Relaxed structures from a DFT study of EtNH2 adsorbed on α-cristobalite SiO2(101) with 2.4 OSiMe3 and 2.4 OH per nm²

They can include metastable forms and reference structures, such as a clean host or a free molecule. Learned potentials proposed many of the starting structures, and made any amorphous part.

A slab (C14H55NO64Si36), relaxed in r2SCAN+rVV10 with the first 40 atoms held:
170
Lattice="12.8567 0 0 -2.0524 12.6918 0 0 0 33" pbc="T T F"
H 7.08 2.814 5
H 3.353 5.987 5
H -0.375 9.16 5
H 8.755 12.333 5
H 1.73 0.184 5.474
H 10.859 3.357 5.474
H 7.132 6.53 5.474
H 3.405 9.703 5.474
O 5.86 1.102 6.332
O 2.133 4.275 6.332
O 11.262 7.448 6.332
O 7.535 10.621 6.332
Si 6.589 2.542 6.355
Si 2.862 5.715 6.355
Si -0.866 8.888 6.355
Si 8.264 12.061 6.355
Si 2.254 0.294 6.843
O 9.267 0.518 6.773
Si 11.383 3.467 6.843
O 5.539 3.691 6.773
Si 7.656 6.64 6.843
O 1.812 6.864 6.773
Si 3.929 9.813 6.843
O 10.941 10.037 6.773
O 0 2.816 6.898
O 9.129 5.989 6.898
O 5.402 9.162 6.898
O 1.675 12.335 6.898
Si 5.232 0.017 7.345
O 2.383 1.84 7.29
Si 1.505 3.19 7.345
O 11.512 5.013 7.29
Si 10.634 6.363 7.345
O 7.785 8.186 7.29
Si 6.907 9.536 7.345
O 4.058 11.358 7.29
O 7.806 2.577 7.414
O 4.078 5.75 7.414
O 0.351 8.923 7.414
O 9.48 12.096 7.414
Si 9.104 1.726 7.829
Si 5.374 4.891 7.847
Si 1.649 8.065 7.845
O 10.413 2.67 7.866
O 6.683 5.84 7.865
O 2.954 9.018 7.866
Si 10.775 11.236 7.851
O -0.772 12.186 7.866
O 5.284 0.639 8.833
O 1.567 3.808 8.84
O 10.7 6.987 8.837
O 6.912 10.137 8.859
O 8.867 1.142 9.306
O 5.156 4.287 9.327
O 1.444 7.474 9.332
O 10.552 10.651 9.341
O 0.499 1.874 10.23
O 9.545 5.077 10.174
O 2.113 11.415 10.229
Si 4.833 0.197 10.313
Si 1.126 3.36 10.325
Si 10.227 6.538 10.314
O 5.819 8.241 10.285
Si 6.48 9.709 10.365
O 11.086 0.609 10.622
Si 9.595 1.201 10.738
O 7.331 3.735 10.727
O -0.143 10.122 10.749
Si 5.831 4.336 10.794
O 3.604 6.931 10.775
Si 2.108 7.514 10.804
Si -1.653 10.685 10.82
O 3.721 1.228 10.864
O 0.004 4.377 10.886
O 9.133 7.582 10.873
O 5.409 10.755 10.992
Si 12.546 0.908 11.249
Si 8.826 4.083 11.231
O 6.092 0.247 11.316
O 9.678 2.711 11.324
O 11.47 6.53 11.345
Si 1.352 10.431 11.266
O 2.37 3.413 11.352
O 5.921 5.845 11.359
Si 5.091 7.248 11.355
O 2.141 9.03 11.384
O 7.756 9.746 11.358
O -1.584 12.196 11.404
O 8.726 0.29 11.727
Si 3.618 2.51 11.848
O 4.956 3.412 11.789
Si -0.111 5.672 11.85
O 1.212 6.596 11.782
O 10.337 9.755 11.812
Si 8.996 8.849 11.872
Si 5.319 12.114 11.862
O 12.454 1.568 12.726
O 8.84 4.739 12.718
H 12.115 2.466 12.801
O 5.116 7.836 12.831
O 1.375 11.081 12.764
H 8.273 5.505 12.861
H 1.096 11.998 12.87
O 3.385 1.948 13.339
H 4.481 8.554 13.257
H 7.552 2.355 13.369
O -0.286 5.161 13.368
O 8.779 8.31 13.367
O 5.163 11.885 13.452
H 3.014 10.118 13.618
H -0.043 8.085 13.77
H 11.064 7.931 13.892
H 5.97 1.907 13.994
H 6.512 6.323 14.103
N 3.619 9.477 14.123
H 6.327 9.785 14.133
H 9.94 1.254 14.232
C 7.033 1.94 14.235
H 3.256 4.936 14.173
H 8.004 12.195 14.24
C -0.857 7.737 14.415
H 2.155 8.034 14.351
Si 7.713 0.255 14.649
H 0.69 3.132 14.6
H 4.829 4.278 14.629
C 9.579 0.352 14.733
H 4.247 10.061 14.664
Si -0.602 5.935 14.812
Si 8.032 8.137 14.836
Si 3.091 2.555 14.863
C 3.768 4.29 14.893
H 9.96 5.014 14.864
C 7.201 6.473 14.937
H 0.915 1.424 14.952
H 7.903 5.64 14.996
C 2.809 8.626 14.997
H 7.179 2.643 15.06
C 6.81 9.51 15.068
C 1.268 2.428 15.197
H -0.841 8.354 15.315
C 10.819 5 15.535
H 3.481 7.917 15.492
H 1.31 10.089 15.518
H 7.306 10.391 15.477
H 11.125 3.955 15.648
H 1.748 6.226 15.601
H 9.932 0.382 15.767
H 6.597 6.444 15.85
H 6.039 9.199 15.779
H 3.731 0.417 15.922
H 3.671 4.748 15.88
C 0.824 5.813 16.004
C 1.99 9.398 16.02
C 3.958 1.472 16.102
H 5.04 1.593 16.087
H 9.821 9.254 16.131
C 9.273 8.313 16.215
H 3.885 12.085 16.156
C 4.952 12.296 16.246
H 1.056 2.61 16.253
H 1.021 4.792 16.325
H 9.993 7.5 16.268
H 10.514 5.36 16.52
H 1.397 8.724 16.641
H 5.456 11.386 16.571
H 2.643 9.976 16.679
H 0.562 6.394 16.894
H 7.123 0.347 17.04
H 3.609 1.713 17.109
H 8.723 8.335 17.161

A slab (C14H55NO64Si36), relaxed in r2SCAN+rVV10 with the first 40 atoms held:
170
Lattice="12.8567 0 0 -2.0524 12.6918 0 0 0 33" pbc="T T F"
H 7.08 2.814 5
H 3.353 5.987 5
H -0.375 9.16 5
H 8.755 12.333 5
H 1.73 0.184 5.474
H 10.859 3.357 5.474
H 7.132 6.53 5.474
H 3.405 9.703 5.474
O 5.86 1.102 6.332
O 2.133 4.275 6.332
O 11.262 7.448 6.332
O 7.535 10.621 6.332
Si 6.589 2.542 6.355
Si 2.862 5.715 6.355
Si -0.866 8.888 6.355
Si 8.264 12.061 6.355
Si 2.254 0.294 6.843
O 9.267 0.518 6.773
Si 11.383 3.467 6.843
O 5.539 3.691 6.773
Si 7.656 6.64 6.843
O 1.812 6.864 6.773
Si 3.929 9.813 6.843
O 10.941 10.037 6.773
O 0 2.816 6.898
O 9.129 5.989 6.898
O 5.402 9.162 6.898
O 1.675 12.335 6.898
Si 5.232 0.017 7.345
O 2.383 1.84 7.29
Si 1.505 3.19 7.345
O 11.512 5.013 7.29
Si 10.634 6.363 7.345
O 7.785 8.186 7.29
Si 6.907 9.536 7.345
O 4.058 11.358 7.29
O 7.806 2.577 7.414
O 4.078 5.75 7.414
O 0.351 8.923 7.414
O 9.48 12.096 7.414
Si 9.105 1.718 7.843
Si 5.375 4.893 7.841
Si 1.648 8.072 7.832
O 10.407 2.675 7.866
O 6.683 5.842 7.867
O 2.959 9.014 7.865
Si 10.777 11.235 7.855
O -0.774 12.189 7.864
O 5.291 0.643 8.834
O 10.689 7.003 8.828
O 6.98 10.159 8.836
O 1.482 3.765 8.873
O 8.908 1.114 9.322
O 5.146 4.308 9.325
O 1.413 7.493 9.313
O 10.582 10.628 9.339
O 9.645 5.073 10.233
O 5.895 8.219 10.202
O 2.057 11.438 10.183
Si 4.814 0.196 10.309
Si 10.264 6.567 10.319
Si 6.517 9.706 10.311
O 0.442 1.924 10.444
Si 1.107 3.387 10.411
O 7.367 3.808 10.647
O 3.637 6.953 10.608
Si 2.154 7.566 10.739
O 11.077 0.58 10.772
Si 9.578 1.152 10.791
Si 5.854 4.347 10.774
O -0.126 10.068 10.794
Si -1.627 10.675 10.823
O 5.384 10.723 10.845
O 3.726 1.245 10.869
O 9.134 7.572 10.885
O 0.055 4.444 11.054
Si 8.847 4.078 11.226
Si 5.1 7.247 11.224
O 6.065 0.192 11.328
O 2.436 3.463 11.335
O 11.534 6.639 11.309
O 2.247 9.077 11.319
Si 1.376 10.441 11.266
Si 12.535 0.88 11.436
O 9.618 2.672 11.359
O 5.899 5.852 11.377
O 7.744 9.747 11.356
O -1.529 12.182 11.381
O 8.668 0.235 11.757
Si 3.659 2.535 11.839
O 5.031 3.39 11.769
O 1.302 6.673 11.761
O 10.324 9.764 11.807
Si 5.284 12.014 11.815
Si -0.059 5.818 11.894
Si 8.992 8.855 11.869
O 8.818 4.691 12.735
O 5.01 7.891 12.708
H 4.649 8.778 12.807
O 1.436 11.09 12.754
H 8.49 5.588 12.858
H 0.996 11.935 12.892
O 12.477 1.352 12.956
H 0.048 8.713 13.259
O 5.105 11.5 13.329
O 3.464 2.027 13.353
H 11.859 2.03 13.412
O 8.727 8.307 13.352
O -0.248 5.618 13.489
H 10.401 3.647 13.688
H 7.656 1.855 13.773
H 11.3 8.391 13.899
H 5.938 1.527 13.984
H 2.511 7.032 14.112
C -0.496 8.391 14.149
H 4.226 4.976 14.163
N 11.057 3.154 14.288
H 1.251 3.942 14.278
C 6.918 1.415 14.451
H 11.798 3.823 14.471
H 6.24 9.522 14.561
H 7.716 12.559 14.623
H 5.524 3.9 14.673
Si 0.114 6.726 14.698
Si 3.339 2.754 14.845
Si 5.261 12.313 14.775
C 4.502 4.213 14.895
Si 8.283 8.156 14.939
H -0.327 9.151 14.916
H 0.941 2.355 14.971
H 7.551 5.787 14.965
H 9.312 5.876 15.028
C 1.944 6.83 15.022
H 5.833 7.872 15.002
C 1.567 3.245 15.054
C 6.522 8.692 15.209
H 9.509 2.19 15.278
H 6.928 2.006 15.371
C 8.394 6.347 15.381
C 7.018 12.184 15.378
C 10.374 2.8 15.54
H 2.342 5.923 15.477
H 9.616 10.16 15.549
H 3.057 11.517 15.529
H 7.303 11.162 15.622
H 2.129 7.657 15.715
H 4.498 4.687 15.881
C 4.069 11.486 15.936
H 3.158 0.591 16.015
H 11.681 1.14 15.986
H 1.393 3.708 16.029
C 9.446 9.172 15.984
H 9.986 3.693 16.051
H 10.417 8.69 16.1
H 4.345 10.436 16.061
H 4.801 1.218 16.165
C 3.75 1.499 16.153
C -0.737 6.131 16.246
H 11.034 6.118 16.157
H 6.385 9.006 16.247
H 9.206 0.092 16.28
C 11.289 2.034 16.475
H -0.41 5.125 16.519
H 8.352 6.227 16.468
H 12.136 2.648 16.786
H 4.056 11.951 16.924
H 9.024 9.316 16.982
H 3.501 1.905 17.137
H -0.483 6.792 17.08
H 10.752 1.728 17.375

A slab (C14H55NO64Si36), relaxed in r2SCAN+rVV10 with the first 40 atoms held:
170
Lattice="12.8567 0 0 -2.0524 12.6918 0 0 0 33" pbc="T T F"
H 7.08 2.814 5
H 3.353 5.987 5
H -0.375 9.16 5
H 8.755 12.333 5
H 1.73 0.184 5.474
H 10.859 3.357 5.474
H 7.132 6.53 5.474
H 3.405 9.703 5.474
O 5.86 1.102 6.332
O 2.133 4.275 6.332
O 11.262 7.448 6.332
O 7.535 10.621 6.332
Si 6.589 2.542 6.355
Si 2.862 5.715 6.355
Si -0.866 8.888 6.355
Si 8.264 12.061 6.355
Si 2.254 0.294 6.843
O 9.267 0.518 6.773
Si 11.383 3.467 6.843
O 5.539 3.691 6.773
Si 7.656 6.64 6.843
O 1.812 6.864 6.773
Si 3.929 9.813 6.843
O 10.941 10.037 6.773
O 0 2.816 6.898
O 9.129 5.989 6.898
O 5.402 9.162 6.898
O 1.675 12.335 6.898
Si 5.232 0.017 7.345
O 2.383 1.84 7.29
Si 1.505 3.19 7.345
O 11.512 5.013 7.29
Si 10.634 6.363 7.345
O 7.785 8.186 7.29
Si 6.907 9.536 7.345
O 4.058 11.358 7.29
O 7.806 2.577 7.414
O 4.078 5.75 7.414
O 0.351 8.923 7.414
O 9.48 12.096 7.414
Si 9.104 1.723 7.833
Si 5.377 4.893 7.844
Si 1.648 8.066 7.838
O 10.411 2.672 7.866
O 6.682 5.846 7.865
O 2.956 9.014 7.865
Si 10.78 11.233 7.855
O -0.777 12.194 7.865
O 5.247 0.624 8.843
O 1.538 3.811 8.846
O 10.675 7.008 8.827
O 6.93 10.162 8.842
O 8.89 1.127 9.312
O 5.19 4.299 9.331
O 1.427 7.447 9.307
O 10.613 10.626 9.344
O 9.64 5.07 10.221
O 5.872 8.236 10.247
Si 4.838 0.188 10.348
O 0.521 1.891 10.287
Si 10.27 6.557 10.321
Si 6.507 9.719 10.338
O 2.132 11.408 10.303
Si 1.151 3.378 10.353
O 11.117 0.596 10.643
O 3.652 6.882 10.628
Si 9.615 1.168 10.748
O 7.4 3.776 10.71
Si 2.163 7.5 10.741
Si 5.891 4.338 10.785
O -0.084 10.077 10.825
Si -1.586 10.655 10.827
O 3.754 1.231 10.938
O 9.161 7.561 10.928
O 0.04 4.373 10.982
O 5.409 10.727 10.961
Si 5.105 7.22 11.247
O 6.152 0.268 11.284
Si 12.58 0.881 11.263
O 9.701 2.675 11.336
O 2.437 3.443 11.327
Si 8.894 4.071 11.254
O 11.565 6.605 11.278
O 2.274 9.005 11.3
O 7.785 9.759 11.318
O 5.953 5.849 11.373
Si 1.424 10.393 11.365
O -1.538 12.177 11.385
O 8.762 0.234 11.735
O 5.033 3.409 11.777
O 1.31 6.587 11.757
O 10.356 9.759 11.815
Si 5.331 12.084 11.844
Si 3.671 2.544 11.869
Si -0.057 5.736 11.853
Si 9.008 8.867 11.876
O 5.011 7.832 12.749
O 12.515 1.468 12.784
O 8.918 4.684 12.756
H 12.176 2.36 12.913
H 8.438 5.503 12.912
H 4.562 8.677 12.855
O 1.493 10.933 12.86
O 3.441 2.134 13.411
O -0.284 5.389 13.409
O 8.717 8.389 13.378
H 0.761 11.458 13.354
O 5.142 11.752 13.405
H 7.72 2.167 13.506
H -0.1 8.506 13.478
H 1.3 0.277 13.708
H 11.066 8.12 13.82
H 6.021 1.866 13.873
H 3.808 5.202 13.876
C -0.782 8.091 14.226
H 9.884 0.344 14.298
C 7.034 1.789 14.27
H 6.793 6.117 14.254
H 6.373 9.94 14.288
N -0.237 12.299 14.272
H 0.976 3.772 14.419
H 5.251 4.345 14.418
H 11.037 10.973 14.477
H 2.174 6.939 14.594
Si 7.479 0.037 14.726
C 4.211 4.568 14.67
Si -0.23 6.397 14.74
H 2.454 0.155 14.838
Si 3.281 2.967 14.842
Si 8.022 8.162 14.863
H 8.337 5.662 15.016
C 7.517 6.38 15.032
H 0.986 2.162 15.131
H 7.121 2.461 15.129
H 5.608 8.593 15.118
H -0.749 8.759 15.087
C 6.504 9.214 15.09
C -1.164 11.554 15.132
C 9.294 0.022 15.16
C 1.461 3.143 15.165
C 1.502 6.608 15.389
H 12.3 0.425 15.519
H 7.61 11.737 15.473
H 4.206 5.153 15.592
H 10.496 5.528 15.637
H -0.573 10.832 15.702
H 1.924 5.714 15.842
H 3.318 12.01 15.755
H 9.489 0.728 15.972
C 11.522 5.591 16.003
H 6.996 6.257 15.987
H 9.598 9.661 16.033
H 6.566 9.763 16.032
H 5.086 1.83 16.135
H 1.489 7.395 16.15
C 4.359 12.039 16.084
C -1.981 12.421 16.077
H 1.268 3.568 16.152
H 11.863 4.572 16.201
H 10.145 7.988 16.167
C 9.265 8.629 16.169
C 4.016 1.989 16.25
H 4.656 11.016 16.32
H 3.549 1.014 16.408
H 0.722 0.307 16.738
H 10.223 11.81 16.704
H 11.516 6.134 16.951
H 4.413 12.631 16.999
H 3.862 2.561 17.171
H 8.797 8.559 17.155

A slab (C14H55NO64Si36), relaxed in r2SCAN+rVV10 with the first 40 atoms held:
170
Lattice="12.8567 0 0 -2.0524 12.6918 0 0 0 33" pbc="T T F"
H 7.08 2.814 5
H 3.353 5.987 5
H -0.375 9.16 5
H 8.755 12.333 5
H 1.73 0.184 5.474
H 10.859 3.357 5.474
H 7.132 6.53 5.474
H 3.405 9.703 5.474
O 5.86 1.102 6.332
O 2.133 4.275 6.332
O 11.262 7.448 6.332
O 7.535 10.621 6.332
Si 6.589 2.542 6.355
Si 2.862 5.715 6.355
Si -0.866 8.888 6.355
Si 8.264 12.061 6.355
Si 2.254 0.294 6.843
O 9.267 0.518 6.773
Si 11.383 3.467 6.843
O 5.539 3.691 6.773
Si 7.656 6.64 6.843
O 1.812 6.864 6.773
Si 3.929 9.813 6.843
O 10.941 10.037 6.773
O 0 2.816 6.898
O 9.129 5.989 6.898
O 5.402 9.162 6.898
O 1.675 12.335 6.898
Si 5.232 0.017 7.345
O 2.383 1.84 7.29
Si 1.505 3.19 7.345
O 11.512 5.013 7.29
Si 10.634 6.363 7.345
O 7.785 8.186 7.29
Si 6.907 9.536 7.345
O 4.058 11.358 7.29
O 7.806 2.577 7.414
O 4.078 5.75 7.414
O 0.351 8.923 7.414
O 9.48 12.096 7.414
Si 9.104 1.717 7.846
Si 5.374 4.892 7.845
Si 1.648 8.072 7.831
O 10.407 2.674 7.867
O 6.683 5.84 7.867
O 2.959 9.014 7.865
Si 10.776 11.235 7.852
O -0.773 12.187 7.864
O 5.295 0.635 8.839
O 10.686 6.989 8.834
O 6.993 10.157 8.833
O 1.489 3.789 8.863
O 8.905 1.114 9.328
O 5.146 4.308 9.331
O 1.405 7.498 9.312
O 10.576 10.622 9.333
O 9.612 5.072 10.247
O 5.898 8.214 10.193
O 2.061 11.427 10.185
Si 4.815 0.186 10.313
O 0.423 1.915 10.343
Si 10.253 6.558 10.325
Si 6.52 9.701 10.303
Si 1.089 3.38 10.385
O 3.629 6.958 10.6
O 7.341 3.8 10.691
Si 2.142 7.559 10.739
O 11.068 0.577 10.784
Si 9.568 1.147 10.802
Si 5.829 4.348 10.793
O -0.131 10.065 10.786
Si -1.629 10.678 10.814
O 5.383 10.725 10.814
O 3.728 1.237 10.87
O 9.135 7.58 10.884
O 0.031 4.422 11.045
Si 8.828 4.072 11.249
Si 5.09 7.256 11.219
O 6.059 0.177 11.345
O 2.401 3.434 11.332
O 11.518 6.616 11.323
O 2.228 9.065 11.335
Si 1.368 10.436 11.267
Si 12.55 0.894 11.386
O 9.599 2.665 11.373
O 5.877 5.856 11.39
O 7.739 9.748 11.358
O -1.523 12.191 11.353
O 1.292 6.646 11.744
O 8.658 0.228 11.77
Si 3.629 2.522 11.845
O 4.988 3.4 11.787
O 10.322 9.778 11.807
Si 5.282 11.992 11.813
Si -0.069 5.793 11.895
Si 8.993 8.864 11.867
O 4.993 7.921 12.692
O 8.817 4.689 12.759
H 4.658 8.82 12.778
O 1.419 11.097 12.751
O 12.555 1.431 12.882
H 8.509 5.593 12.876
H 0.981 11.947 12.872
H 0.072 8.697 13.241
H 11.962 2.181 13.283
O 5.107 11.415 13.306
O 3.412 1.997 13.351
O 8.736 8.318 13.351
O -0.24 5.601 13.493
H 10.431 3.728 13.711
H 7.567 1.698 13.944
H 11.347 8.377 13.932
H 5.835 1.392 14.023
H 2.573 6.954 14.028
C -0.441 8.377 14.15
N 11.11 3.14 14.188
H 4.236 4.843 14.325
H 1.171 3.865 14.356
C 6.778 1.241 14.55
H 9.786 1.597 14.558
H 11.75 3.769 14.658
Si 0.178 6.71 14.683
H 6.203 9.417 14.656
Si 5.076 12.122 14.812
Si 3.254 2.629 14.88
H 5.476 3.714 14.861
H 5.915 7.703 14.899
Si 8.331 8.174 14.948
H -0.245 9.139 14.908
H 7.55 12 14.906
H 0.849 2.269 15.028
C 4.453 4.05 15.044
H 9.526 5.979 15.012
C 2.018 6.78 14.951
C 10.43 2.259 15.14
C 1.491 3.149 15.114
H 7.776 5.768 15.064
C 6.531 8.543 15.218
H 2.801 11.266 15.244
H 2.398 5.868 15.412
C 8.601 6.391 15.419
H 6.737 1.787 15.495
H 9.482 10.302 15.5
H 11.187 1.619 15.603
H 2.242 7.609 15.63
C 6.741 11.938 15.639
H 8.827 3.579 15.736
H 4.043 10.146 15.806
C 3.764 11.202 15.754
H 2.974 0.407 15.91
H 4.415 4.49 16.044
H 10.433 8.92 16.042
C 9.418 9.309 15.95
H 4.634 0.961 16.136
C 3.596 1.283 16.116
H 1.349 3.594 16.102
C 9.619 2.988 16.198
H 6.842 10.993 16.169
C -0.608 6.155 16.281
H 11.161 6.173 16.262
H 6.342 8.724 16.28
H 8.946 0.049 16.363
H 8.637 6.281 16.507
H -0.288 5.147 16.556
H 10.253 3.666 16.774
H 3.643 11.565 16.776
H 9.156 2.287 16.898
H 9.013 9.426 16.959
H 3.336 1.638 17.117
H -0.282 6.825 17.082
